Relaxed structures from a DFT study of S at the coincidence interface of Ir(111) with Al-terminated α-Al2O3(0001)

They can include metastable forms and reference structures, such as a clean host or a free molecule. Learned potentials proposed many of the starting structures, and made any amorphous part.

A slab (Al32Ir72O48S), relaxed in r2SCAN with the first 28 atoms held:
153
Lattice="8.1561 4.7089 0 -8.1561 4.7089 0 0 0 33.25" pbc="T T F"
O 1.308 0.858 13.185
O 0.092 3.149 13.185
O 2.684 3.057 13.185
O -2.77 3.213 13.185
O 5.386 3.213 13.185
O -1.394 5.411 13.185
O 6.762 5.411 13.185
O -3.986 5.504 13.185
O 4.17 5.504 13.185
O 1.308 5.567 13.185
O 2.684 7.766 13.185
O 0.092 7.858 13.185
Al -1.357 2.355 13.699
Al -5.436 4.709 13.699
Al 2.721 4.709 13.699
Al -1.357 7.064 13.699
Ir 1.307 0.819 15.738
Ir 2.719 3.075 15.738
Ir -2.771 3.173 15.738
Ir 0.058 3.17 15.738
Ir 5.385 3.173 15.738
Ir -1.359 5.43 15.738
Ir 6.797 5.43 15.738
Ir -4.02 5.525 15.738
Ir 1.307 5.528 15.738
Ir 4.136 5.525 15.738
Ir 2.719 7.784 15.738
Ir 0.058 7.879 15.738
Al 0.002 0 6.498
Al -4.076 2.355 6.498
Al 4.08 2.355 6.498
Al 0.002 4.709 6.498
O 2.613 1.553 6.673
O 0.042 1.671 6.673
O 1.43 3.84 6.674
O -1.465 3.908 6.674
O 6.691 3.908 6.673
O -4.036 4.026 6.674
O 4.12 4.026 6.673
O -2.649 6.194 6.674
O 5.508 6.194 6.674
O 2.613 6.262 6.673
O 0.041 6.38 6.674
O 1.43 8.549 6.674
Al -1.357 2.355 7.566
Al -5.435 4.709 7.566
Al 2.721 4.709 7.566
Al -1.357 7.064 7.566
Al 1.361 2.355 7.83
Al -2.717 4.709 7.83
Al 5.439 4.709 7.83
Al 1.361 7.064 7.83
O -1.354 0.888 8.834
O -2.629 3.085 8.834
O -0.089 3.091 8.834
O -5.432 3.243 8.834
O 2.724 3.243 8.834
O -6.707 5.44 8.834
O -4.167 5.445 8.834
O 1.449 5.44 8.834
O 3.989 5.445 8.834
O -1.354 5.597 8.834
O -2.629 7.794 8.834
O -0.089 7.8 8.834
Al 0.002 0 9.715
Al -4.076 2.355 9.715
Al 4.08 2.355 9.715
Al 0.002 4.709 9.715
Al -1.357 2.355 10.164
Al -5.435 4.709 10.164
Al 2.721 4.709 10.164
Al -1.357 7.064 10.164
O 0.007 1.462 11.034
O 2.811 1.628 11.034
O -4.072 3.817 11.034
O 4.085 3.817 11.034
O -1.266 3.982 11.034
O 1.266 3.974 11.034
O 6.89 3.982 11.034
O 0.007 6.171 11.034
O -2.812 6.329 11.034
O 2.812 6.337 11.034
O 5.344 6.329 11.034
O 1.266 8.683 11.034
Al 1.361 2.355 12.015
Al -2.717 4.709 12.015
Al 5.439 4.709 12.015
Al 1.361 7.064 12.015
Al 0.002 0 12.284
Al -4.076 2.355 12.284
Al 4.08 2.355 12.284
Al 0.002 4.709 12.284
Ir -1.358 2.354 17.912
Ir -8.153 4.708 17.949
Ir -5.437 4.709 17.913
Ir 0.001 4.711 17.95
Ir 2.72 4.709 17.913
Ir -4.076 7.063 17.949
Ir -1.358 7.063 17.913
Ir 4.078 7.062 17.949
Ir 1.362 2.353 17.957
Ir -2.717 4.711 17.957
Ir 5.437 4.709 17.957
Ir 1.361 7.064 17.957
Ir -2.715 1.572 20.136
Ir 0 1.571 20.136
Ir -6.793 3.926 20.137
Ir -4.074 3.923 20.134
Ir -1.357 3.922 20.136
Ir 1.359 3.924 20.133
Ir 4.078 3.926 20.137
Ir 6.8 3.927 20.134
Ir -5.435 6.276 20.137
Ir -2.715 6.28 20.137
Ir -0.001 6.28 20.137
Ir 2.722 6.277 20.137
Ir -5.44 3.14 22.368
Ir -2.722 3.143 22.375
Ir 0.007 3.143 22.375
Ir 2.727 3.141 22.368
Ir -6.794 5.494 22.379
Ir -4.078 5.498 22.368
Ir -1.357 5.495 22.379
Ir 1.365 5.498 22.368
Ir 4.081 5.495 22.379
Ir 6.799 5.488 22.375
Ir -2.718 7.844 22.368
Ir 0.004 7.845 22.368
Ir -0.001 0.009 24.587
Ir -4.066 2.357 24.588
Ir -1.357 2.355 24.555
Ir 1.352 2.357 24.589
Ir -5.434 4.709 24.569
Ir -2.711 4.702 24.588
Ir -0.001 4.701 24.588
Ir 2.721 4.71 24.567
Ir 5.446 4.718 24.589
Ir -4.076 7.064 24.582
Ir -1.356 7.065 24.569
Ir 1.361 7.064 24.583
Ir -4.11 3.945 26.74
Ir 1.394 3.944 26.74
Ir -2.723 6.284 26.75
Ir 2.713 6.281 26.75
Ir -1.357 8.594 26.74
Ir 1.362 8.626 26.75
Ir 0.044 1.546 26.832
Ir 4.077 3.917 26.75
Ir -1.358 3.973 26.832
Ir -5.427 6.282 26.751
Ir 0.008 6.284 26.751
Ir 5.397 6.255 26.831
S -1.357 2.355 28.45

A slab (Al32Ir72O48S), relaxed in r2SCAN with the first 28 atoms held:
153
Lattice="8.1561 4.7089 0 -8.1561 4.7089 0 0 0 33.25" pbc="T T F"
O 1.308 0.858 13.185
O 0.092 3.149 13.185
O 2.684 3.057 13.185
O -2.77 3.213 13.185
O 5.386 3.213 13.185
O -1.394 5.411 13.185
O 6.762 5.411 13.185
O -3.986 5.504 13.185
O 4.17 5.504 13.185
O 1.308 5.567 13.185
O 2.684 7.766 13.185
O 0.092 7.858 13.185
Al -1.357 2.355 13.699
Al -5.436 4.709 13.699
Al 2.721 4.709 13.699
Al -1.357 7.064 13.699
Ir 1.307 0.819 15.738
Ir 2.719 3.075 15.738
Ir -2.771 3.173 15.738
Ir 0.058 3.17 15.738
Ir 5.385 3.173 15.738
Ir -1.359 5.43 15.738
Ir 6.797 5.43 15.738
Ir -4.02 5.525 15.738
Ir 1.307 5.528 15.738
Ir 4.136 5.525 15.738
Ir 2.719 7.784 15.738
Ir 0.058 7.879 15.738
Al 0.002 0 6.497
Al -4.076 2.355 6.497
Al 4.08 2.355 6.497
Al 0.002 4.709 6.497
O 2.613 1.553 6.673
O 0.041 1.671 6.673
O 1.43 3.84 6.673
O -1.465 3.908 6.673
O 6.691 3.908 6.673
O -4.037 4.026 6.673
O 4.12 4.026 6.673
O -2.649 6.194 6.673
O 5.508 6.194 6.673
O 2.613 6.262 6.673
O 0.041 6.38 6.673
O 1.43 8.549 6.673
Al -1.357 2.355 7.566
Al -5.435 4.709 7.566
Al 2.721 4.709 7.566
Al -1.357 7.064 7.566
Al 1.361 2.355 7.829
Al -2.717 4.709 7.829
Al 5.439 4.709 7.829
Al 1.361 7.064 7.829
O -1.354 0.889 8.834
O -2.629 3.085 8.834
O -0.089 3.091 8.834
O -5.432 3.243 8.834
O 2.724 3.243 8.834
O -6.707 5.439 8.834
O -4.167 5.445 8.834
O 1.449 5.44 8.834
O 3.989 5.445 8.834
O -1.354 5.598 8.834
O -2.629 7.794 8.834
O -0.089 7.8 8.834
Al 0.002 0 9.715
Al -4.076 2.355 9.715
Al 4.08 2.355 9.715
Al 0.002 4.709 9.715
Al -1.357 2.355 10.163
Al -5.435 4.709 10.163
Al 2.721 4.709 10.163
Al -1.357 7.064 10.163
O 0.007 1.463 11.034
O 2.812 1.628 11.034
O -4.072 3.817 11.034
O 4.085 3.817 11.034
O -1.267 3.982 11.034
O 1.266 3.974 11.034
O 6.89 3.982 11.034
O 0.007 6.171 11.034
O -2.812 6.329 11.034
O 2.812 6.337 11.034
O 5.344 6.329 11.034
O 1.266 8.683 11.034
Al 1.361 2.355 12.015
Al -2.717 4.709 12.015
Al 5.44 4.71 12.015
Al 1.361 7.064 12.015
Al 0.002 0 12.284
Al -4.076 2.355 12.284
Al 4.08 2.355 12.284
Al 0.002 4.709 12.284
Ir -4.076 2.353 17.946
Ir -1.358 2.355 17.919
Ir -5.437 4.708 17.914
Ir 0.002 4.709 17.946
Ir 2.72 4.708 17.914
Ir -4.076 7.063 17.947
Ir -1.358 7.064 17.914
Ir 1.36 2.354 17.954
Ir -8.153 4.708 17.951
Ir -2.718 4.709 17.954
Ir 5.437 4.708 17.96
Ir 1.36 7.064 17.954
Ir -2.716 1.57 20.139
Ir 0.001 1.57 20.138
Ir -6.793 3.924 20.138
Ir -4.074 3.923 20.135
Ir -1.357 3.926 20.138
Ir 1.359 3.923 20.134
Ir 4.078 3.924 20.138
Ir 6.8 3.925 20.139
Ir -5.438 6.277 20.134
Ir -2.716 6.282 20.134
Ir 0.001 6.282 20.135
Ir 2.725 6.277 20.134
Ir -1.356 0.785 22.379
Ir 1.362 0.788 22.38
Ir -5.445 3.146 22.354
Ir -2.719 3.138 22.381
Ir 0.005 3.139 22.38
Ir 2.733 3.146 22.355
Ir -4.075 5.495 22.373
Ir -1.356 5.482 22.354
Ir 1.362 5.495 22.372
Ir 4.08 5.497 22.381
Ir -2.715 7.848 22.38
Ir 0 7.847 22.381
Ir -0.001 0.004 24.591
Ir -4.072 2.354 24.58
Ir -1.356 2.35 24.587
Ir 1.359 2.354 24.58
Ir 4.079 2.357 24.576
Ir -5.436 4.707 24.574
Ir -2.713 4.71 24.578
Ir 0 4.709 24.578
Ir 2.722 4.708 24.573
Ir 5.444 4.712 24.593
Ir -1.356 7.067 24.576
Ir 1.364 7.066 24.578
Ir -6.749 3.899 26.75
Ir -4.074 3.929 26.746
Ir 1.36 3.929 26.746
Ir -1.357 3.976 26.75
Ir -5.433 6.275 26.746
Ir -2.72 6.281 26.746
Ir 0.006 6.279 26.745
Ir 2.72 6.274 26.746
Ir -2.753 1.591 26.83
Ir 0.037 1.59 26.828
Ir 4.033 3.898 26.751
Ir -1.358 8.591 26.831
S -1.357 0.786 28.459

A slab (Al32Ir71O48S), relaxed in r2SCAN with the first 28 atoms held:
152
Lattice="8.1561 4.7089 0 -8.1561 4.7089 0 0 0 33.25" pbc="T T F"
O 1.308 0.858 13.185
O 0.092 3.149 13.185
O 2.684 3.057 13.185
O -2.77 3.213 13.185
O 5.386 3.213 13.185
O -1.394 5.411 13.185
O 6.762 5.411 13.185
O -3.986 5.504 13.185
O 4.17 5.504 13.185
O 1.308 5.567 13.185
O 2.684 7.766 13.185
O 0.092 7.858 13.185
Al -1.357 2.355 13.699
Al -5.436 4.709 13.699
Al 2.721 4.709 13.699
Al -1.357 7.064 13.699
Ir 1.307 0.819 15.738
Ir 2.719 3.075 15.738
Ir -2.771 3.173 15.738
Ir 0.058 3.17 15.738
Ir 5.385 3.173 15.738
Ir -1.359 5.43 15.738
Ir 6.797 5.43 15.738
Ir -4.02 5.525 15.738
Ir 1.307 5.528 15.738
Ir 4.136 5.525 15.738
Ir 2.719 7.784 15.738
Ir 0.058 7.879 15.738
Al 0.002 0 6.497
Al -4.076 2.355 6.497
Al 4.08 2.355 6.497
Al 0.002 4.709 6.497
O 2.613 1.553 6.673
O 0.042 1.671 6.673
O 1.43 3.84 6.673
O -1.465 3.908 6.673
O 6.691 3.908 6.673
O -4.037 4.026 6.673
O 4.12 4.026 6.673
O -2.649 6.194 6.673
O 5.508 6.194 6.673
O 2.613 6.262 6.673
O 0.041 6.38 6.673
O 1.43 8.549 6.673
Al -1.357 2.355 7.565
Al -5.435 4.709 7.565
Al 2.721 4.709 7.565
Al -1.357 7.064 7.565
Al 1.361 2.355 7.829
Al -2.717 4.709 7.829
Al 5.439 4.709 7.829
Al 1.361 7.064 7.829
O -1.354 0.888 8.834
O -2.629 3.085 8.834
O -0.089 3.091 8.834
O -5.432 3.243 8.834
O 2.724 3.243 8.834
O -6.707 5.439 8.834
O -4.167 5.445 8.834
O 1.449 5.439 8.834
O 3.989 5.445 8.834
O -1.354 5.597 8.834
O -2.629 7.794 8.834
O -0.089 7.8 8.834
Al 0.002 0 9.714
Al -4.076 2.355 9.714
Al 4.08 2.355 9.714
Al 0.002 4.709 9.714
Al -1.357 2.355 10.163
Al -5.435 4.709 10.163
Al 2.721 4.709 10.163
Al -1.357 7.064 10.163
O 0.007 1.462 11.033
O 2.812 1.628 11.034
O -4.072 3.817 11.034
O 4.085 3.817 11.034
O -1.267 3.982 11.034
O 1.266 3.974 11.034
O 6.89 3.982 11.034
O 0.007 6.171 11.034
O -2.812 6.329 11.034
O 2.812 6.337 11.034
O 5.344 6.329 11.034
O 1.266 8.683 11.033
Al 1.361 2.354 12.015
Al -2.717 4.71 12.015
Al 5.439 4.709 12.015
Al 1.361 7.064 12.015
Al 0.002 0.001 12.284
Al -4.076 2.355 12.284
Al 0.002 4.709 12.284
Al -4.076 7.064 12.285
Ir -4.077 2.354 17.944
Ir -1.357 2.353 17.915
Ir -5.434 4.71 17.916
Ir 0.001 4.707 17.943
Ir 2.721 4.711 17.917
Ir -4.079 7.061 17.944
Ir -1.36 7.064 17.917
Ir -0.001 9.416 17.948
Ir 1.363 2.356 17.957
Ir -2.713 4.708 17.958
Ir 5.44 4.707 17.957
Ir 1.361 7.066 17.955
Ir -2.714 1.568 20.13
Ir 0.003 1.568 20.135
Ir -6.796 3.927 20.135
Ir -4.074 3.924 20.132
Ir -1.348 3.918 20.139
Ir 1.363 3.928 20.131
Ir 4.077 3.921 20.134
Ir -5.437 6.277 20.143
Ir -2.72 6.28 20.134
Ir 0 6.283 20.13
Ir 2.721 6.288 20.14
Ir -1.361 8.63 20.147
Ir -2.735 3.147 22.346
Ir 1.359 5.474 22.347
Ir -1.354 0.791 22.385
Ir 1.367 0.788 22.376
Ir -0.004 3.14 22.367
Ir 2.72 3.133 22.381
Ir 5.439 3.139 22.368
Ir -4.081 5.496 22.381
Ir -1.361 5.498 22.372
Ir 4.082 5.488 22.373
Ir 0.009 7.848 22.385
Ir 2.718 7.843 22.367
Ir 1.378 2.336 24.627
Ir -4.078 2.355 24.552
Ir -1.347 2.366 24.562
Ir -8.127 4.724 24.591
Ir -5.442 4.731 24.619
Ir -2.731 4.716 24.583
Ir 0.001 4.707 24.552
Ir 2.719 4.692 24.578
Ir 5.454 4.709 24.572
Ir -4.103 7.047 24.618
Ir -1.35 7.076 24.566
Ir 1.376 7.066 24.567
Ir -2.703 1.579 26.739
Ir -4.016 3.894 26.72
Ir -1.344 3.937 26.737
Ir 1.367 3.993 26.721
Ir 4.091 3.955 26.715
Ir -2.683 6.274 26.715
Ir 0.017 6.287 26.74
Ir 2.739 6.284 26.738
Ir -1.413 8.601 26.737
Ir -0.006 1.625 26.82
Ir 1.406 8.6 26.819
S 1.266 0.73 28.385
